Relaxed surfaces of ErVO4 (I41/a)

Miller indices refer to the conventional cell with roughly a = 5.0 Å, c = 11.0 Å. A slab's termination, or an adsorbate's site, needn't be the most stable one. Unless it was free, the lattice is the bulk crystal's, which may come from another functional.

A (001) slab (4 Er, 16 O and 4 V atoms), relaxed in r2SCAN:
24
Lattice="4.989 0 0 0 4.989 0 0 0 25.367" pbc="T T F"
O 1.158 2.878 7.65
O 3.831 4.606 7.65
V 0 3.742 8.528
Er 2.495 1.247 8.634
O 0.829 0.035 9.412
O 4.16 2.46 9.412
O 3.271 0.032 10.422
O 1.718 2.463 10.422
Er 0 1.247 11.28
V 2.495 3.742 11.293
O 3.759 3.005 12.19
O 1.23 4.479 12.19
O 3.759 0.51 13.177
O 1.23 1.984 13.177
V 2.495 1.247 14.074
Er 0 3.742 14.087
O 3.271 2.526 14.945
O 1.718 4.957 14.945
O 0.829 2.529 15.955
O 4.16 4.954 15.955
Er 2.495 3.742 16.733
V 0 1.247 16.839
O 1.158 0.383 17.717
O 3.831 2.111 17.717

A (114) slab (10 Er, 40 O and 10 V atoms), relaxed in r2SCAN:
60
Lattice="7.0555 0 0 3.5278 8.9648 0 0 0 28.2378" pbc="T T F"
O 6.461 1.788 7.954
V 7.596 1.713 9.192
O 2.176 2.564 9.239
Er 4.511 1.966 9.288
O 7.425 4.73 9.328
O 0.802 0.103 9.548
O 4.514 4.191 9.623
O 7.827 8.766 9.775
V 6.03 4.986 10.247
O 5.732 6.62 10.225
Er 2.384 4.625 10.272
O 6.42 2.239 10.376
O 8.483 6.425 11.345
V 8.038 8.105 11.31
O 4.006 1.976 11.508
Er 4.546 8.042 11.504
O 6.473 4.463 11.869
O 9.438 8.903 11.918
O 1.259 1.316 12.047
O 3.951 5.811 11.975
O 2.158 3.811 12.257
O 6.616 8.296 12.315
V 2.642 2.158 12.532
Er 6.167 2.213 12.539
V 4.37 5.276 13.536
Er 7.88 5.344 13.482
O 4.706 3.581 13.697
O 4.133 8.136 13.789
O 5.797 6.139 14.017
O 3.036 1.547 14.095
O 7.547 3.136 14.142
O 8.314 7.508 14.221
O 2.922 5.512 14.449
O 5.877 1.101 14.541
V 9.741 8.372 14.702
Er 6.231 8.303 14.755
Er 4.417 2.469 15.699
V 7.941 2.524 15.706
O 7.495 5.351 15.923
O 1.37 0.872 15.981
O 2.269 3.367 16.191
O 4.673 4.744 16.319
O 3.105 7.837 16.263
O 4.111 0.219 16.369
O 6.577 2.706 16.73
Er 2.51 5.605 16.734
V 6.073 5.542 16.928
O 5.628 7.222 16.892
O 4.163 2.444 17.862
Er 1.144 0.057 17.966
O 8.379 7.028 18.012
V 8.081 8.661 17.991
O 6.284 4.881 18.462
O 6.07 0.492 18.615
O 2.726 4.58 18.689
Er 6.072 2.717 18.949
O 6.686 8.917 18.91
O 1.352 2.119 18.999
V 2.987 2.97 19.046
O 4.122 2.895 20.284

A (211) slab (10 Er, 40 O and 10 V atoms), relaxed in r2SCAN:
60
Lattice="6.5598 0 0 0.8683 9.5947 0 0 0 28.8183" pbc="T T F"
O 3.108 7.208 7.578
V 2.856 7.851 9.007
O 1.542 9.106 9.02
O 5.657 3.101 9.766
Er 0.521 1.458 9.939
O 6.045 5.733 9.884
O 4.333 8.067 9.97
O 2.744 1.41 10.082
O 2.03 6.795 10.114
Er 6.604 7.849 10.328
O 5.302 0.489 10.711
V 5.422 4.473 10.753
O 3.81 4.968 11.345
V 3.792 1.054 11.355
Er 3.439 7.199 11.906
O 1.48 8.655 12.037
O 1.143 1.739 12.057
O 6.434 4.126 12.154
O 5.735 6.985 12.247
O 3.945 2.479 12.325
O 4.183 9.389 12.444
Er 2.146 3.883 12.543
O 1.704 6.101 12.961
V 0.658 0.419 13.074
V 6.728 6.588 13.585
O 5.702 0.924 13.696
Er 5.4 3.182 14.08
O 3.494 4.528 14.232
O 3.995 7.218 14.231
O 1.612 0.008 14.447
O 1.153 2.93 14.371
O 6.199 5.314 14.588
O 6.7 8.005 14.586
Er 4.794 9.35 14.738
O 3.623 2.014 15.122
V 3.465 5.945 15.234
V 2.108 2.518 15.744
O 1.93 6.431 15.858
Er 1.488 8.649 16.275
O 6.011 3.143 16.374
O 5.38 0.458 16.494
O 4.459 5.548 16.571
O 3.759 8.406 16.664
O 1.622 1.199 16.761
O 2.154 3.877 16.781
Er 6.755 5.334 16.912
V 5.534 1.883 17.464
O 6.383 7.564 17.473
O 4.023 2.449 18.107
V 4.772 8.059 18.065
Er 3.589 4.683 18.49
O 6.582 1.528 18.736
O 1.604 5.737 18.704
O 5.861 4.465 18.849
Er 2.245 1.48 18.88
O 4.149 6.799 18.934
O 4.537 9.431 19.052
O 2.092 3.426 19.798
V 0.778 4.681 19.811
O 0.526 5.324 21.241

A (112) slab (8 Er, 32 O and 8 V atoms), relaxed in r2SCAN:
48
Lattice="6.5598 0 0 0 7.0555 0 0 0 27.5637" pbc="T T F"
O 2.75 6.362 7.712
O 5.906 6.553 8.508
O 1.318 1.449 8.671
O 5.345 2.379 8.937
V 6.365 0.949 9.241
O 3.957 4.611 9.34
V 3.001 6.114 9.258
Er 3.107 2.508 9.484
Er 6.156 4.507 9.455
O 1.489 5.655 10.021
O 3.633 0.508 10.104
O 1.122 3.1 10.641
O 6.337 0.577 10.968
O 3.889 2.959 11.517
O 5.882 4.828 11.597
O 3.44 5.814 12.122
Er 1.155 6.199 12.239
Er 4.456 0.852 12.262
V 1.111 2.652 12.301
V 4.377 4.402 12.335
O 2.1 1.242 12.43
O 6.151 2.293 13.037
O 1.683 4.067 13.108
O 5.824 6.536 13.557
O 4.37 4.048 14.007
O 4.042 1.235 14.527
O 1.951 6.516 14.456
O 1.534 2.286 15.134
V 5.817 6.181 15.229
V 2.523 0.875 15.262
Er 5.737 2.676 15.301
Er 2.478 4.385 15.325
O 0.194 4.77 15.442
O 6.305 0.569 16.046
O 4.311 5.756 15.966
O 3.856 2.951 16.596
O 2.512 0.427 16.923
O 0 3.02 17.46
O 2.145 4.928 17.543
Er 0.527 1.019 18.08
Er 4.038 6.076 18.109
O 6.236 5.972 18.224
V 3.828 2.579 18.323
V 0.632 4.469 18.305
O 4.849 1.149 18.627
O 2.316 2.079 18.892
O 4.288 4.03 19.056
O 0.883 4.221 19.852
